Relaxed structures: Cu6Sn5 with Pt on 2 of 12 Cu sites

The cell and atoms relaxed within their starting symmetry. The learned potential PET-MAD chose the sites of any additives.

The crystal (Cu10Pt2Sn10), relaxed in r2SCAN:
{"group": "Cc", "cell": {"a": 11.123, "b": 7.302, "c": 9.854, "beta": 99.27}, "sites": [["Cu", "4a", 0.0062, 0.164, 0.2522], ["Cu", "4a", 0.008, 0.0035, 0.9986], ["Cu", "4a", 0.0935, 0.4754, 0.2037], ["Cu", "4a", 0.195, 0.0053, 0.8896], ["Cu", "4a", 0.3992, 0.0229, 0.8009], ["Pt", "4a", 0.3054, 0.4954, 0.1043], ["Sn", "4a", 0.1029, 0.3369, 0.4729], ["Sn", "4a", 0.2143, 0.1547, 0.1436], ["Sn", "4a", 0.2866, 0.3428, 0.8518], ["Sn", "4a", 0.39, 0.1632, 0.5314], ["Sn", "4a", 0.4989, 0.3019, 0.2509]]}
